Relaxed structures: Sc3GeS2

The outermost plane of Sc on both faces of a (001) film of Sc3GeS2 was replaced by Al, Ga or Y. The film has 12 atoms in its cell. They relaxed, at the in-plane lattice that an earlier step gave it.

A (001) film of Sc3GeS2, about 11 Å thick ({110} on the underlying cubic axes), relaxed in PBEsol:
12
Lattice="5.2559 0 0 0 3.7066 0 0 0 22.3616" pbc="T T F"
S 2.628 0 6.48
Sc 0 0 6.704
Sc 2.628 1.853 8.33
Ge 0 1.853 8.435
S 2.628 0 10.215
Sc 0 0 10.339
Sc 2.628 1.853 12.022
S 0 1.853 12.147
Ge 2.628 0 13.926
Sc 0 0 14.032
Sc 2.628 1.853 15.658
S 0 1.853 15.881

A (001) film of Sc3GeS2, about 11 Å thick ({110} on the underlying cubic axes), with Al for the outermost Sc, relaxed in PBEsol:
12
Lattice="5.2559 0 0 0 3.7066 0 0 0 22.4013" pbc="T T F"
S 2.628 0 6.487
Al 0 0 6.892
Sc 2.628 1.853 8.251
Ge 0 1.853 8.465
S 2.628 0 10.226
Sc 0 0 10.341
Sc 2.628 1.853 12.06
S 0 1.853 12.175
Ge 2.628 0 13.936
Sc 0 0 14.15
Al 2.628 1.853 15.509
S 0 1.853 15.914

A (001) film of Sc3GeS2, about 11 Å thick ({110} on the underlying cubic axes), with Ga for the outermost Sc, relaxed in PBEsol:
12
Lattice="5.2559 0 0 0 3.7066 0 0 0 22.4013" pbc="T T F"
S 2.628 0 6.478
Ga 0 0 6.858
Sc 2.628 1.853 8.188
Ge 0 1.853 8.464
S 2.628 0 10.231
Sc 0 0 10.355
Sc 2.628 1.853 12.046
S 0 1.853 12.17
Ge 2.628 0 13.937
Sc 0 0 14.213
Ga 2.628 1.853 15.543
S 0 1.853 15.923

A (001) film of Sc3GeS2, about 11 Å thick ({110} on the underlying cubic axes), with Y for the outermost Sc, relaxed in PBEsol:
12
Lattice="5.2559 0 0 0 3.7066 0 0 0 22.4013" pbc="T T F"
S 2.628 0 6.444
Y 0 0 6.548
Sc 2.628 1.853 8.367
Ge 0 1.853 8.477
S 2.628 0 10.225
Sc 0 0 10.369
Sc 2.628 1.853 12.032
S 0 1.853 12.177
Ge 2.628 0 13.924
Sc 0 0 14.034
Y 2.628 1.853 15.854
S 0 1.853 15.957
